Relaxed structures from a DFT study of the intrinsic stacking fault on (111) in a random zinc-blende Zn0.833Be0.167Se alloy

They can include metastable forms and reference structures, such as a clean host or a free molecule. Learned potentials proposed many of the starting structures, and made any amorphous part.

The alloy (Be12Se72Zn60), relaxed in r2SCAN:
144
Lattice="11.8405 -6.8361 0 0 13.6722 0 1.9734 1.1394 19.3624" pbc="T T T"
Be 3.899 4.554 0.332
Zn 7.822 4.554 0.327
Zn 9.921 -5.663 0.44
Zn 7.973 -2.264 0.431
Be 11.87 -2.304 0.423
Zn 9.878 1.086 0.444
Zn 1.931 1.246 0.385
Zn 5.879 1.221 0.357
Zn 11.827 4.535 0.377
Zn 1.97 7.896 0.425
Zn 5.928 7.937 0.397
Zn 3.958 11.391 0.408
Se 3.944 4.561 2.614
Se 11.731 -2.365 2.748
Se 1.81 1.235 2.839
Se 5.903 1.179 2.793
Se 7.919 4.547 2.771
Se 11.822 4.523 2.81
Se 5.971 7.98 2.835
Se 8.03 -2.197 2.878
Se 9.878 0.975 2.892
Se 1.97 7.957 2.854
Se 10.001 8.016 2.886
Se 3.943 11.438 2.851
Be 11.814 -4.517 3.586
Be 9.91 -1.178 3.593
Zn 5.964 -1.103 3.641
Zn 3.886 2.31 3.561
Zn 7.914 2.266 3.645
Zn 1.928 5.615 3.55
Zn 5.925 5.654 3.628
Zn 3.966 9.122 3.638
Zn 7.969 9.148 3.631
Zn 11.816 2.249 3.686
Zn 9.878 5.69 3.695
Zn 1.914 12.579 3.66
Se 11.832 -4.562 5.871
Se 9.895 -1.092 5.881
Se 3.926 2.256 6.004
Se 2.021 5.686 6.011
Se 5.902 -1.091 6.087
Se 7.887 2.416 6.091
Se 11.828 2.413 6.132
Se 6.084 5.587 6.103
Se 3.983 9.099 6.076
Se 7.923 9.1 6.063
Se 1.797 12.475 6.117
Se 9.857 5.534 6.16
Zn 7.933 -2.252 6.814
Zn 11.838 -2.292 6.787
Zn 9.911 7.912 6.823
Zn 1.936 1.146 6.868
Zn 5.926 1.212 6.927
Zn 9.842 1.176 6.875
Zn 4.003 4.522 6.883
Be 7.944 4.509 6.895
Be 11.79 4.547 6.871
Zn 5.964 7.915 6.886
Zn 1.961 7.987 6.854
Zn 3.888 11.408 6.876
Se 11.859 4.562 9.132
Se 11.811 -2.287 9.242
Se 7.923 4.409 9.196
Se 7.877 -2.267 9.258
Se 2.118 1.248 9.331
Se 9.689 1.182 9.34
Se 3.96 4.416 9.331
Se 5.95 7.937 9.328
Se 1.944 7.954 9.297
Se 9.925 7.965 9.27
Se 3.935 11.413 9.316
Se 5.912 1.305 9.388
Zn 5.919 -1.06 10.072
Zn 9.844 -1.14 10.127
Be 3.989 2.303 10.1
Be 7.846 2.306 10.067
Zn 11.764 2.291 10.061
Zn 1.98 5.646 10.074
Zn 5.964 5.608 10.069
Zn 9.876 5.653 10.051
Zn 3.945 9.1 10.114
Zn 7.946 9.119 10.125
Zn 1.943 12.591 10.087
Zn 11.888 -4.554 10.174
Se 7.884 2.299 12.348
Se 3.945 2.301 12.366
Se 5.896 -1.143 12.502
Se 11.791 2.278 12.508
Se 1.969 5.677 12.507
Se 5.983 5.72 12.504
Se 10.004 5.769 12.508
Se 1.807 12.62 12.536
Se 11.752 -4.614 12.636
Se 9.875 -1.317 12.565
Se 3.948 9.122 12.553
Se 8.053 9.18 12.583
Be 9.91 -3.455 13.341
Zn 3.89 0.022 13.252
Zn 7.912 0.002 13.256
Zn 11.814 -0.028 13.309
Zn 1.973 3.388 13.338
Zn 5.915 3.427 13.329
Zn 9.812 3.467 13.317
Zn 3.96 6.807 13.343
Zn 7.979 6.851 13.34
Be 11.814 6.87 13.299
Zn 5.977 10.241 13.334
Zn 1.932 10.286 13.324
Se 9.92 -3.415 15.604
Se 11.854 6.837 15.556
Se 3.958 0.006 15.691
Se 7.855 0.031 15.699
Se 11.803 0.027 15.741
Se 2.158 3.501 15.791
Se 9.645 3.517 15.774
Se 5.886 3.577 15.816
Se 3.942 6.69 15.792
Se 7.902 6.701 15.782
Se 1.937 10.213 15.764
Se 5.938 10.191 15.77
Zn 7.936 -2.278 16.51
Zn 11.909 -2.278 16.536
Zn 1.973 1.16 16.481
Zn 5.895 1.228 16.536
Zn 9.816 1.197 16.532
Zn 11.758 4.562 16.49
Zn 9.886 7.963 16.471
Zn 3.943 11.383 16.527
Be 3.981 4.596 16.603
Be 7.792 4.591 16.556
Zn 1.981 7.907 16.599
Zn 5.923 7.883 16.578
Se 7.723 4.65 18.836
Se 1.98 1.129 18.916
Se 11.806 4.518 18.936
Se 3.936 4.708 18.923
Se 9.922 8.007 18.917
Se 7.948 -2.282 18.963
Se 12 -2.213 18.995
Se 5.873 1.164 18.971
Se 9.835 1.165 18.96
Se 1.969 7.803 19.049
Se 5.928 7.834 19.018
Se 3.956 11.337 18.963

The alloy (Be12Se72Zn60), relaxed in r2SCAN:
144
Lattice="11.8405 -6.8361 0 0 13.6722 0 -1.9734 1.1394 19.3589" pbc="T T T"
Zn 7.812 4.549 0.336
Be 3.896 4.553 0.318
Zn 9.92 -5.657 0.424
Zn 3.962 -2.287 0.397
Zn 7.973 -2.267 0.431
Zn 9.869 1.082 0.447
Zn 5.869 1.224 0.376
Zn 1.935 1.253 0.386
Be 0.036 4.537 0.425
Zn 1.975 7.884 0.423
Zn 5.932 7.931 0.405
Zn -0.016 11.372 0.405
Se 3.939 4.558 2.594
Se 3.956 -2.243 2.835
Se 5.887 1.186 2.817
Se 1.823 1.254 2.84
Se -0.093 4.475 2.756
Se 7.895 4.542 2.78
Se 5.979 7.966 2.845
Se -0.017 11.365 2.843
Se 10.002 -5.641 2.866
Se 8.036 -2.205 2.876
Se 9.865 0.964 2.894
Se 1.986 7.927 2.852
Zn 7.973 -4.529 3.641
Be 9.92 -1.196 3.596
Zn 1.943 -1.074 3.636
Zn 5.971 -1.108 3.629
Be -0.025 2.322 3.577
Zn 3.883 2.341 3.605
Zn 1.953 5.594 3.598
Zn 5.89 5.641 3.646
Zn -0.013 9.057 3.645
Zn 3.97 9.116 3.627
Zn 7.908 2.261 3.668
Zn 9.852 5.714 3.661
Se 9.928 -1.147 5.884
Se -0.019 2.263 5.856
Se 1.943 -1.085 6.085
Se 5.936 -1.067 6.073
Se 3.934 2.43 6.062
Se 7.889 2.417 6.118
Se 5.9 5.524 6.127
Se 2.154 5.583 6.077
Se 9.693 5.635 6.112
Se 0.038 9.095 6.079
Se 3.981 9.107 6.063
Se 7.889 9.096 6.075
Zn 7.937 -2.259 6.829
Zn 9.858 1.131 6.827
Zn 0.053 4.513 6.808
Zn 9.892 -5.7 6.875
Zn 3.95 -2.259 6.862
Zn 1.959 1.237 6.882
Zn 5.889 1.231 6.912
Be 3.995 4.506 6.885
Be 7.842 4.548 6.859
Zn 2.024 7.909 6.87
Zn 5.928 7.878 6.867
Zn -0.065 11.405 6.873
Se 7.909 4.567 9.123
Se 3.975 4.412 9.188
Se 10.037 -5.595 9.334
Se 7.882 -2.274 9.278
Se 9.834 1.109 9.274
Se 0.007 4.41 9.273
Se 1.999 7.931 9.316
Se 5.962 7.956 9.305
Se -0.013 11.409 9.314
Se 3.916 11.399 9.297
Se 5.736 1.203 9.366
Se 1.961 1.312 9.356
Zn 2.004 5.601 10.045
Zn 9.897 -1.188 10.084
Zn 5.895 -1.132 10.127
Zn 1.958 -1.046 10.074
Be 0.05 2.308 10.089
Be 3.89 2.315 10.068
Zn 7.827 2.298 10.06
Zn 5.925 5.641 10.063
Zn 9.838 5.748 10.086
Zn -0.008 9.093 10.1
Zn 3.982 9.109 10.149
Zn 7.951 -4.56 10.163
Se 3.929 2.3 12.349
Se 0.001 2.309 12.356
Se 9.872 -1.157 12.512
Se 7.849 2.279 12.507
Se 2.031 5.719 12.485
Se 6.057 5.762 12.517
Se 9.7 5.785 12.535
Se -0.002 9.124 12.542
Se 1.942 12.539 12.503
Se 5.926 -1.316 12.567
Se 7.805 9.054 12.631
Se 4.099 9.178 12.599
Zn 9.866 -3.45 13.333
Zn 3.963 0.003 13.257
Zn 7.868 -0.028 13.304
Zn 1.965 3.432 13.328
Zn 5.865 3.459 13.319
Zn 9.828 3.452 13.327
Zn 0.02 6.813 13.343
Zn 4.026 6.843 13.335
Be 7.867 6.869 13.301
Zn 2.022 10.248 13.332
Be 5.964 10.217 13.34
Zn -0.062 13.705 13.251
Se 5.978 -3.417 15.603
Se 7.911 6.836 15.56
Se 0.012 0.008 15.691
Se 3.91 0.03 15.7
Se 7.857 0.03 15.738
Se 10.053 -3.337 15.786
Se 9.831 3.379 15.767
Se 5.702 3.515 15.777
Se 1.939 3.578 15.812
Se -0.002 6.693 15.789
Se 3.955 6.696 15.777
Se 1.988 10.195 15.77
Zn 9.869 -5.677 16.486
Zn 3.992 -2.281 16.506
Zn 7.967 -2.275 16.53
Zn 1.95 1.229 16.534
Zn 5.868 1.196 16.537
Zn 7.813 4.563 16.499
Zn 5.939 7.959 16.467
Zn -0.006 11.385 16.535
Zn 9.877 1.072 16.597
Be 0.034 4.598 16.595
Be 3.846 4.587 16.553
Zn 1.98 7.886 16.57
Se 3.772 4.646 18.831
Se 7.858 4.519 18.948
Se -0.013 4.71 18.911
Se 5.975 8.002 18.914
Se 9.877 7.964 18.922
Se 4.004 -2.29 18.958
Se 8.057 -2.206 18.988
Se 9.858 0.969 19.047
Se 1.924 1.164 18.969
Se 5.876 1.165 18.965
Se 1.987 7.832 19.008
Se 0.002 11.333 18.972

The alloy (Be12Se72Zn60), relaxed in r2SCAN:
144
Lattice="11.8405 -6.8361 0 0 13.6722 0 0 -2.2787 19.3621" pbc="T T T"
Zn 5.874 1.222 0.346
Be 3.892 4.541 0.332
Zn 9.921 -5.651 0.431
Zn 3.975 -2.285 0.385
Zn 7.976 -2.259 0.439
Zn 9.873 1.082 0.425
Zn 1.938 1.256 0.399
Be 0.025 4.538 0.427
Zn 7.822 4.534 0.358
Zn 11.835 4.528 0.382
Zn 1.975 7.898 0.428
Zn 5.932 7.945 0.393
Se 3.929 4.534 2.612
Se 11.722 -2.353 2.758
Se 3.975 -2.236 2.822
Se 5.902 1.182 2.781
Se 7.913 4.512 2.807
Se 11.839 4.51 2.815
Se 5.974 8.008 2.83
Se 10.003 -5.623 2.874
Se 8.033 -2.182 2.889
Se 9.869 0.967 2.868
Se 1.833 1.26 2.858
Se 1.977 7.962 2.859
Zn 1.927 5.617 3.54
Zn 7.971 -4.505 3.65
Be 11.824 -4.502 3.597
Be 9.901 -1.157 3.618
Zn 1.952 -1.088 3.595
Zn 5.969 -1.087 3.644
Zn 3.921 2.3 3.645
Zn 5.897 5.672 3.556
Zn 9.887 5.717 3.618
Zn 7.911 2.21 3.698
Zn 11.801 2.222 3.682
Zn 3.964 9.141 3.656
Se 9.872 -1.013 5.933
Se 0.031 2.299 5.883
Se 1.952 -1.164 6.034
Se 2.011 5.657 5.998
Se 5.933 5.672 6.008
Se 7.896 -4.493 6.085
Se 5.913 -0.993 6.094
Se 4.114 2.189 6.108
Se 11.669 2.21 6.126
Se 9.854 5.677 6.06
Se 3.918 9.16 6.098
Se 7.886 2.109 6.16
Zn 9.901 -5.677 6.828
Zn 11.813 -2.257 6.787
Zn 2.004 1.135 6.836
Be 9.826 1.097 6.818
Zn 3.959 -2.205 6.94
Zn 7.902 -2.176 6.881
Be 5.968 1.093 6.894
Zn 3.982 4.511 6.882
Zn 7.888 4.475 6.86
Zn 11.827 4.536 6.925
Zn 1.912 7.953 6.85
Zn 5.915 7.966 6.852
Se 9.882 1.121 9.096
Se 11.802 -2.3 9.24
Se 5.943 0.994 9.195
Se 9.857 -5.697 9.278
Se 7.722 -2.216 9.344
Se 1.976 1.002 9.3
Se 3.966 4.522 9.322
Se 7.929 4.538 9.3
Se 1.96 7.981 9.297
Se 5.893 7.971 9.29
Se 3.943 -2.116 9.398
Se 0.153 11.484 9.373
Zn 7.908 2.216 10.048
Zn 7.871 -4.549 10.115
Be 2.019 -1.111 10.103
Be 5.874 -1.105 10.072
Zn 9.803 -1.129 10.063
Zn 0.023 2.246 10.081
Zn 3.978 2.19 10.054
Zn 11.804 2.305 10.08
Zn 1.954 5.674 10.098
Zn 3.932 9.188 10.078
Zn 5.955 5.69 10.157
Zn 9.912 5.695 10.176
Se 1.975 -1.109 12.368
Se 5.911 -1.119 12.351
Se 9.824 -1.142 12.506
Se 0.003 2.266 12.511
Se 4.009 2.303 12.494
Se 8.035 2.344 12.508
Se 11.672 2.358 12.532
Se 1.969 5.701 12.541
Se 3.913 9.11 12.507
Se 7.899 -4.737 12.56
Se 9.777 5.637 12.639
Se 6.074 5.756 12.604
Zn 1.908 10.282 13.248
Zn 11.838 -6.864 13.335
Zn 5.935 -3.419 13.25
Zn 9.838 -3.449 13.304
Zn 3.944 0.013 13.331
Zn 7.843 0.044 13.318
Zn 11.801 0.029 13.329
Zn 1.994 3.392 13.347
Zn 6.007 3.423 13.341
Be 9.841 3.449 13.302
Zn 3.993 6.82 13.335
Be 7.937 6.797 13.344
Se 9.885 3.422 15.562
Se 7.952 6.836 15.607
Se 5.879 -3.385 15.692
Se 9.832 -3.387 15.736
Se 1.981 10.264 15.688
Se 11.805 -0.039 15.767
Se 0.185 0.085 15.79
Se 7.675 0.1 15.774
Se 3.914 0.164 15.816
Se 1.974 3.275 15.795
Se 5.931 3.282 15.785
Se 3.964 6.772 15.772
Zn 9.937 -5.69 16.532
Zn 3.919 -2.187 16.53
Zn 7.841 -2.222 16.525
Zn 9.785 1.147 16.493
Zn 7.915 4.541 16.483
Zn 1.971 7.968 16.525
Zn 5.966 7.978 16.497
Zn 0.002 11.418 16.494
Be 2.007 1.18 16.601
Be 5.822 1.174 16.557
Zn 0.011 4.49 16.597
Zn 3.954 4.465 16.587
Se 5.749 1.232 18.836
Se 9.835 1.101 18.939
Se 1.957 1.292 18.92
Se 7.95 4.574 18.934
Se 5.988 7.972 18.947
Se 0.012 11.385 18.932
Se 10.026 -5.622 18.99
Se 3.895 -2.253 18.964
Se 7.855 -2.255 18.952
Se -0.001 4.387 19.047
Se 3.958 4.41 19.028
Se 1.989 7.918 18.96

The alloy (Be12Se72Zn60), relaxed in r2SCAN:
144
Lattice="11.8405 -6.8361 0 0 13.6722 0 -1.9734 1.1394 19.3604" pbc="T T T"
Zn 7.821 4.544 0.343
Be 3.889 4.55 0.32
Zn 9.924 -5.661 0.441
Zn 3.965 -2.29 0.383
Zn 7.972 -2.275 0.417
Zn 5.883 1.225 0.38
Zn 1.943 1.256 0.398
Be 0.025 4.531 0.414
Zn 1.963 7.894 0.436
Zn 5.929 7.93 0.404
Zn -0.004 11.369 0.389
Zn 9.867 1.083 0.461
Se 3.919 4.555 2.594
Se -0.117 4.466 2.734
Se 3.959 -2.25 2.82
Se 5.913 1.183 2.821
Se 7.911 4.539 2.789
Se 5.966 7.972 2.846
Se 0.009 11.365 2.822
Se 10.008 -5.646 2.888
Se 8.028 -2.216 2.861
Se 9.851 0.965 2.911
Se 1.84 1.261 2.856
Se 1.95 7.957 2.869
Zn 1.911 5.61 3.542
Zn 7.969 -4.532 3.635
Be 9.902 -1.203 3.585
Zn 1.96 -1.074 3.626
Zn 5.969 -1.119 3.611
Be -0.014 2.328 3.584
Zn 3.914 2.332 3.608
Zn 5.888 5.638 3.598
Zn 3.955 9.117 3.631
Zn 7.913 2.27 3.716
Zn 9.887 5.697 3.651
Zn -0.054 9.082 3.685
Se 9.868 -1.167 5.86
Se 0.034 2.284 5.856
Se 5.94 -1.121 6.047
Se 1.955 5.67 5.998
Se 2.003 -1.094 6.069
Se 4.093 2.379 6.057
Se 5.898 5.523 6.061
Se 9.876 5.556 6.099
Se 3.922 9.099 6.063
Se 7.91 9.065 6.063
Se -0.172 9.205 6.125
Se 7.883 2.435 6.176
Zn 9.921 -3.436 6.826
Zn -0.022 0.032 6.839
Zn 7.94 0.05 6.805
Zn 7.874 6.748 6.831
Zn -0.04 6.847 6.786
Zn 3.952 6.786 6.849
Zn 3.992 0.08 6.886
Zn 1.998 3.381 6.869
Be 5.919 3.418 6.883
Be 9.812 3.443 6.887
Zn 5.928 10.246 6.855
Zn 1.923 10.266 6.87
Se 5.756 3.353 9.179
Se 9.841 3.453 9.159
Se 0.022 6.818 9.233
Se 10.033 -3.512 9.298
Se 5.968 -3.411 9.29
Se 7.934 -0.026 9.256
Se -0.015 0.161 9.303
Se 3.974 0.156 9.341
Se 1.97 3.259 9.338
Se 3.937 6.828 9.294
Se 7.86 6.835 9.265
Se 1.991 10.297 9.311
Zn 7.832 2.302 10.017
Zn 9.911 -1.192 10.076
Zn 1.969 -1.051 10.072
Zn 5.927 -1.123 10.119
Be 0.049 2.275 10.083
Be 3.913 2.288 10.055
Zn 1.973 5.612 10.07
Zn 5.91 5.641 10.094
Zn 9.86 5.735 10.084
Zn -0.025 9.122 10.058
Zn 3.985 9.125 10.143
Zn 7.953 -4.561 10.157
Se 3.948 2.296 12.347
Se 0.009 2.301 12.36
Se 9.862 -1.16 12.509
Se 7.842 2.278 12.478
Se 2.017 5.731 12.509
Se 6.06 5.768 12.544
Se 9.722 5.782 12.539
Se -0.015 9.125 12.511
Se 1.946 12.534 12.507
Se 5.926 -1.319 12.564
Se 7.812 9.051 12.628
Se 4.1 9.174 12.598
Zn 9.873 -3.453 13.333
Zn -0.049 0.031 13.27
Zn 3.966 0.002 13.261
Zn 7.862 -0.023 13.3
Zn 1.975 3.431 13.326
Zn 9.82 3.446 13.317
Zn 5.874 3.46 13.328
Zn 0 6.821 13.348
Be 7.881 6.867 13.306
Zn 2.012 10.237 13.321
Be 5.966 10.213 13.337
Zn 4.023 6.845 13.352
Se 5.977 -3.422 15.598
Se 7.918 6.838 15.566
Se 0.016 0.011 15.705
Se 3.909 0.029 15.703
Se 7.855 0.03 15.734
Se 10.055 -3.337 15.784
Se 9.827 3.375 15.757
Se 5.703 3.514 15.783
Se 1.943 3.579 15.814
Se -0.009 6.697 15.794
Se 3.953 6.7 15.794
Se 1.983 10.188 15.759
Zn 9.872 -5.672 16.496
Zn 3.987 -2.287 16.494
Zn 7.964 -2.277 16.522
Zn 1.955 1.233 16.544
Zn 5.869 1.194 16.537
Zn 7.815 4.563 16.5
Zn 5.944 7.959 16.477
Zn -0.008 11.38 16.522
Zn 9.87 1.074 16.603
Be 0.034 4.598 16.593
Be 3.848 4.589 16.56
Zn 1.973 7.886 16.582
Se 3.775 4.647 18.84
Se 9.884 -5.704 18.932
Se 4.004 -2.296 18.946
Se 7.864 4.516 18.949
Se -0.015 4.708 18.909
Se 5.978 7.999 18.926
Se 8.053 -2.217 18.979
Se 1.933 1.167 18.978
Se 5.882 1.161 18.965
Se 1.976 7.835 19.022
Se 0.008 11.33 18.957
Se 9.853 0.969 19.053

The alloy (Be12Se72Zn60), relaxed in r2SCAN:
144
Lattice="11.8405 -6.8361 0 0 13.6722 0 0 -2.2787 19.3617" pbc="T T T"
Be 3.888 4.546 0.327
Zn 7.82 4.546 0.341
Zn 9.921 -5.66 0.446
Zn 3.97 -2.292 0.373
Zn 7.976 -2.272 0.418
Zn 5.879 1.226 0.374
Zn 1.942 1.258 0.399
Be 0.024 4.53 0.419
Zn 11.835 4.534 0.379
Zn 1.967 7.9 0.432
Zn 5.925 7.933 0.406
Zn 9.871 1.084 0.453
Se 3.919 4.544 2.604
Se 11.722 -2.372 2.745
Se 3.967 -2.256 2.808
Se 5.915 1.181 2.814
Se 7.912 4.535 2.786
Se 5.958 7.974 2.847
Se 0.007 11.362 2.811
Se 10 -5.645 2.893
Se 8.035 -2.218 2.862
Se 9.864 0.966 2.901
Se 1.841 1.265 2.857
Se 1.962 7.967 2.864
Zn 1.91 5.621 3.529
Zn 7.955 -4.533 3.644
Be 11.821 -4.518 3.598
Be 9.902 -1.193 3.59
Zn 1.966 -1.077 3.588
Zn 5.973 -1.121 3.594
Zn 3.922 2.319 3.633
Zn 5.89 5.639 3.589
Zn 9.889 5.696 3.645
Zn 11.798 2.247 3.684
Zn 7.922 2.26 3.701
Zn 3.958 9.125 3.66
Se 9.857 -1.141 5.869
Se 0.022 2.263 5.874
Se 2.018 -1.101 6.023
Se 5.943 -1.123 6.027
Se 1.95 5.7 5.982
Se 7.877 -4.609 6.073
Se 4.114 2.35 6.088
Se 11.684 2.373 6.124
Se 5.905 5.528 6.05
Se 9.882 5.553 6.092
Se 3.921 9.115 6.1
Se 7.903 2.418 6.156
Zn 9.893 -3.421 6.779
Zn 0.007 -0.016 6.848
Zn 7.911 0.046 6.847
Zn 11.795 0.02 6.812
Zn 2.004 3.404 6.794
Zn 7.885 6.739 6.839
Zn 3.957 6.785 6.849
Zn 5.922 -3.394 6.907
Zn 3.992 0.03 6.911
Be 5.965 3.424 6.856
Be 9.822 3.436 6.863
Zn 1.916 10.296 6.896
Se 5.915 3.419 9.134
Se 9.838 3.427 9.124
Se 9.895 -3.429 9.236
Se 1.99 3.4 9.238
Se 0.15 -0.085 9.317
Se 7.735 -0.068 9.312
Se 11.807 0.021 9.269
Se 7.933 6.837 9.276
Se 3.962 6.867 9.294
Se 1.957 10.41 9.347
Se 5.939 -3.266 9.358
Se 3.953 -0.147 9.371
Zn 3.975 2.221 10.04
Zn 7.884 2.275 10.046
Zn 7.9 -4.544 10.109
Be 2.018 -1.133 10.093
Be 5.878 -1.136 10.101
Zn 9.804 -1.137 10.092
Zn 0.026 2.238 10.077
Zn 11.803 2.337 10.08
Zn 1.964 5.694 10.085
Zn 5.954 5.682 10.106
Zn 9.916 5.671 10.13
Zn 3.945 9.185 10.086
Se 1.98 -1.111 12.368
Se 5.911 -1.132 12.38
Se 11.834 -4.573 12.511
Se 9.813 -1.152 12.535
Se 4.005 2.322 12.486
Se 8.031 2.367 12.508
Se 11.679 2.373 12.537
Se 1.965 5.705 12.532
Se 3.916 9.105 12.518
Se 7.901 -4.742 12.558
Se 9.782 5.627 12.607
Se 6.072 5.748 12.568
Zn 11.837 -6.87 13.326
Zn 9.833 -3.458 13.326
Zn 5.939 -3.431 13.273
Zn 3.944 0.026 13.328
Zn 11.798 0.036 13.323
Zn 7.839 0.06 13.321
Zn 1.983 3.397 13.345
Be 9.844 3.455 13.304
Zn 3.997 6.81 13.327
Be 7.937 6.786 13.318
Zn 1.917 10.286 13.265
Zn 6.001 3.431 13.35
Se 9.886 3.422 15.564
Se 7.951 6.827 15.585
Se 5.883 -3.392 15.711
Se 1.987 10.264 15.701
Se 9.827 -3.395 15.753
Se 11.804 -0.041 15.762
Se 0.184 0.08 15.781
Se 7.675 0.104 15.779
Se 3.913 0.165 15.814
Se 1.967 3.275 15.792
Se 5.928 3.282 15.79
Se 3.964 6.765 15.763
Zn 9.934 -5.705 16.527
Zn 3.925 -2.184 16.539
Zn 7.841 -2.217 16.537
Zn 9.789 1.146 16.497
Zn 7.915 4.542 16.478
Zn 1.972 7.962 16.518
Zn 5.969 7.963 16.495
Zn 0.002 11.417 16.495
Be 2.005 1.179 16.595
Be 5.82 1.173 16.561
Zn 0.007 4.491 16.604
Zn 3.947 4.464 16.585
Se 5.747 1.231 18.84
Se 9.836 1.1 18.944
Se 1.956 1.291 18.912
Se 7.948 4.584 18.928
Se 5.984 7.958 18.945
Se 0.014 11.389 18.933
Se 10.027 -5.636 18.984
Se 7.856 -2.253 18.966
Se 3.904 -2.249 18.975
Se 3.949 4.413 19.025
Se 1.983 7.915 18.952
Se 11.832 -2.449 19.055

The alloy (Be12Se72Zn60), relaxed in r2SCAN:
144
Lattice="11.8405 -6.8361 0 0 13.6722 0 1.9734 1.1394 19.3592" pbc="T T T"
Zn 7.816 4.547 0.336
Be 3.889 4.55 0.323
Zn 9.923 -5.663 0.449
Zn 7.972 -2.274 0.422
Be 11.865 -2.307 0.415
Zn 5.88 1.222 0.375
Zn 1.943 1.256 0.399
Zn 11.833 4.532 0.388
Zn 1.96 7.897 0.438
Zn 5.924 7.929 0.41
Zn 3.969 11.382 0.385
Zn 9.869 1.084 0.451
Se 3.922 4.556 2.599
Se 11.722 -2.369 2.735
Se 5.914 1.174 2.815
Se 7.908 4.539 2.78
Se 11.849 4.526 2.823
Se 3.973 11.42 2.821
Se 8.03 -2.22 2.867
Se 9.859 0.966 2.898
Se 1.846 1.262 2.857
Se 1.949 7.963 2.872
Se 5.962 7.966 2.852
Se 10.01 8.022 2.897
Zn 1.909 5.613 3.536
Be 11.831 -4.508 3.588
Be 9.9 -1.195 3.581
Zn 5.979 -1.119 3.632
Zn 3.924 2.332 3.609
Zn 5.892 5.632 3.613
Zn 3.955 9.119 3.64
Zn 7.964 9.132 3.637
Zn 1.969 12.593 3.605
Zn 11.784 2.248 3.698
Zn 7.916 2.266 3.686
Zn 9.882 5.688 3.654
Se 11.881 -4.551 5.86
Se 9.859 -1.146 5.854
Se 1.947 5.674 5.991
Se 2.015 12.567 6.043
Se 5.954 -1.118 6.073
Se 4.116 2.376 6.059
Se 7.886 2.426 6.139
Se 11.655 2.367 6.143
Se 5.907 5.509 6.08
Se 9.861 5.534 6.102
Se 3.916 9.103 6.073
Se 7.895 9.053 6.065
Zn 9.906 -3.422 6.771
Zn 11.796 0.007 6.802
Zn 7.946 0.071 6.841
Zn 3.95 6.779 6.83
Zn 11.82 6.842 6.783
Zn 3.985 0.077 6.881
Zn 2.022 3.385 6.852
Be 5.958 3.392 6.895
Be 9.78 3.418 6.903
Zn 7.88 6.742 6.862
Zn 5.924 10.245 6.877
Zn 1.91 10.271 6.878
Se 9.927 -3.404 9.224
Se 5.923 3.268 9.211
Se 9.696 3.362 9.192
Se 11.811 6.859 9.229
Se 11.853 -0.023 9.252
Se 7.933 0.144 9.308
Se 3.941 0.154 9.333
Se 2.118 3.314 9.314
Se 3.967 6.82 9.269
Se 7.879 6.833 9.303
Se 1.945 10.29 9.321
Se 5.942 10.295 9.315
Be 4.008 2.285 10.047
Be 7.849 2.291 10.013
Zn 5.935 -1.054 10.074
Zn 9.867 -1.137 10.118
Zn 11.749 2.289 10.057
Zn 1.998 5.644 10.066
Zn 5.923 5.589 10.057
Zn 9.866 5.66 10.082
Zn 3.947 9.116 10.111
Zn 7.95 9.139 10.122
Zn 1.954 12.606 10.117
Zn 11.881 -4.558 10.166
Se 3.966 2.314 12.336
Se 7.882 2.296 12.316
Se 5.895 -1.139 12.508
Se 11.777 2.272 12.51
Se 1.964 5.681 12.504
Se 5.968 5.722 12.498
Se 10.012 5.771 12.535
Se 11.755 -4.616 12.632
Se 9.868 -1.323 12.56
Se 3.944 9.123 12.554
Se 8.054 9.178 12.584
Se 1.824 12.635 12.566
Be 9.911 -3.459 13.34
Zn 3.905 0.048 13.263
Zn 7.911 0.009 13.252
Zn 11.804 -0.033 13.311
Zn 1.985 3.386 13.321
Zn 5.925 3.43 13.324
Zn 9.801 3.462 13.32
Zn 3.952 6.808 13.349
Zn 7.972 6.847 13.338
Be 11.823 6.875 13.318
Zn 5.976 10.241 13.333
Zn 1.923 10.287 13.321
Se 9.924 -3.42 15.6
Se 11.859 6.843 15.575
Se 3.965 0.015 15.701
Se 7.858 0.033 15.695
Se 11.803 0.025 15.742
Se 2.164 3.498 15.777
Se 9.645 3.516 15.777
Se 5.89 3.578 15.81
Se 3.941 6.693 15.795
Se 7.899 6.702 15.784
Se 1.933 10.214 15.762
Se 5.937 10.192 15.768
Zn 7.939 -2.28 16.498
Zn 11.914 -2.283 16.525
Zn 1.98 1.165 16.497
Zn 5.904 1.233 16.541
Zn 9.816 1.196 16.534
Zn 11.758 4.564 16.496
Zn 9.883 7.962 16.479
Zn 3.941 11.384 16.52
Be 3.981 4.596 16.593
Be 7.792 4.591 16.556
Zn 1.979 7.91 16.6
Zn 5.921 7.886 16.582
Se 7.718 4.647 18.836
Se 7.953 -2.297 18.948
Se 1.988 1.132 18.934
Se 11.807 4.518 18.944
Se 3.931 4.707 18.91
Se 9.921 8.003 18.928
Se 11.999 -2.22 18.983
Se 5.878 1.166 18.975
Se 9.829 1.16 18.962
Se 5.919 7.835 19.023
Se 3.955 11.333 18.957
Se 1.961 7.804 19.05
